Relaxed structures from a DFT study of one Ni atom on free-standing pristine monolayer 1T-HfS2

They can include metastable forms and reference structures, such as a clean host or a free molecule. Learned potentials proposed many of the starting structures, and made any amorphous part.

A slab (Hf16NiS32, net moment 2 μB), relaxed in r2SCAN+rVV10:
49
Lattice="14.5334 0 0 -7.2667 12.5863 0 0 0 17" pbc="T T F"
S 0.912 2.628 6.921
S 4.535 2.62 6.938
S 8.178 2.62 6.937
S 11.802 2.63 6.922
S -0.91 5.769 6.94
S 2.723 5.77 6.938
S 6.356 5.775 6.938
S 9.991 5.77 6.938
S -2.727 8.917 6.941
S 0.908 8.917 6.94
S 4.537 8.908 6.921
S 8.176 8.909 6.922
S -4.535 12.064 6.922
S -0.91 12.061 6.938
S 2.716 12.064 6.921
S 6.357 12.062 6.856
Hf 13.624 1.573 8.331
Hf 4.544 11.018 8.331
Hf 8.169 11.015 8.33
Hf 2.71 1.568 8.36
Hf 6.356 1.573 8.375
Hf 9.997 1.568 8.357
Hf 0.907 4.723 8.374
Hf 4.535 4.72 8.374
Hf 8.175 4.724 8.374
Hf 11.803 4.718 8.375
Hf -0.912 7.868 8.372
Hf 2.726 7.869 8.375
Hf 6.354 7.876 8.358
Hf 9.988 7.868 8.375
Hf -2.729 11.019 8.375
Hf 0.905 11.015 8.374
S 0.941 0.545 9.835
S 4.539 0.527 9.806
S 8.176 0.528 9.805
S 11.773 0.544 9.834
S -0.91 3.652 9.8
S 2.725 3.67 9.806
S 6.357 3.671 9.807
S 9.988 3.669 9.805
S -2.726 6.819 9.81
S 0.907 6.818 9.809
S 4.544 6.819 9.805
S 8.17 6.818 9.805
S 6.357 9.926 9.834
S -4.561 9.975 9.8
S -0.909 9.965 9.81
S 2.74 9.974 9.8
Ni 6.357 12.064 10.144

A slab (Hf16NiS32, net moment 2 μB), relaxed in r2SCAN+rVV10:
49
Lattice="14.5334 0 0 -7.2667 12.5863 0 0 0 17" pbc="T T F"
S 8.173 8.815 6.748
S -4.456 12.113 6.749
S 6.269 12.113 6.749
S 0.907 2.624 6.829
S 4.553 2.634 6.839
S 8.173 2.622 6.845
S 11.795 2.634 6.839
S -0.911 5.769 6.834
S 2.725 5.768 6.834
S 6.354 5.753 6.838
S 9.992 5.753 6.838
S -2.725 8.916 6.83
S 0.907 8.919 6.834
S 4.539 8.915 6.829
S -0.895 12.068 6.839
S 2.708 12.069 6.839
Hf 8.172 11.012 7.886
Hf -0.908 1.591 8.272
Hf 2.719 1.588 8.271
Hf 6.357 1.575 8.279
Hf 9.989 1.573 8.277
Hf 0.906 4.731 8.264
Hf 4.542 4.715 8.278
Hf 8.173 4.724 8.279
Hf 11.799 4.717 8.278
Hf -4.532 7.863 8.269
Hf -0.909 7.866 8.265
Hf 2.72 7.869 8.264
Hf 6.341 7.858 8.271
Hf -2.718 11.01 8.272
Hf 0.904 11.019 8.278
Hf 4.53 11.01 8.272
S 0.908 0.534 9.672
S 4.523 0.515 9.701
S 8.174 0.529 9.721
S 11.824 0.515 9.701
S -0.909 3.675 9.706
S 2.722 3.676 9.707
S 6.359 3.67 9.72
S 9.988 3.671 9.721
S -2.724 6.819 9.706
S 0.907 6.818 9.707
S 4.536 6.818 9.707
S 8.174 6.838 9.7
S -4.538 9.961 9.671
S -0.908 9.962 9.707
S 2.721 9.962 9.706
S 6.351 9.96 9.67
Ni 8.171 11.015 10.252

A slab (Hf16NiS32, net moment 2 μB), relaxed in r2SCAN+rVV10:
49
Lattice="14.5334 0 0 -7.2667 12.5863 0 0 0 17" pbc="T T F"
S 8.131 2.642 6.938
S 11.774 2.642 6.938
S 0.864 2.651 6.922
S 4.508 2.651 6.922
S -0.946 5.792 6.938
S 2.686 5.79 6.94
S 6.318 5.792 6.938
S 9.953 5.797 6.937
S -2.761 8.93 6.922
S 0.868 8.938 6.94
S 4.504 8.938 6.94
S 8.133 8.93 6.922
S -4.581 12.084 6.856
S -0.939 12.086 6.922
S 2.686 12.083 6.938
S 6.311 12.086 6.922
Hf 2.686 1.593 8.33
Hf -2.767 11.037 8.33
Hf 8.139 11.037 8.33
Hf 6.309 1.59 8.359
Hf 9.953 1.593 8.374
Hf 13.596 1.59 8.359
Hf 0.867 4.741 8.375
Hf 4.505 4.741 8.375
Hf 8.134 4.744 8.374
Hf 11.772 4.744 8.374
Hf -0.95 7.888 8.375
Hf 2.686 7.889 8.37
Hf 6.321 7.888 8.374
Hf 9.953 7.9 8.359
Hf 0.869 11.038 8.375
Hf 4.503 11.038 8.375
S 8.135 0.549 9.805
S 11.77 0.549 9.805
S 0.835 0.566 9.835
S 4.537 0.566 9.835
S -0.949 3.691 9.805
S 2.686 3.674 9.8
S 6.321 3.691 9.805
S 9.953 3.694 9.807
S -2.767 6.84 9.805
S 0.869 6.84 9.809
S 4.503 6.84 9.809
S 8.139 6.84 9.805
S -4.581 9.948 9.835
S -0.965 9.996 9.8
S 2.686 9.987 9.81
S 6.336 9.996 9.8
Ni -4.581 12.085 10.144
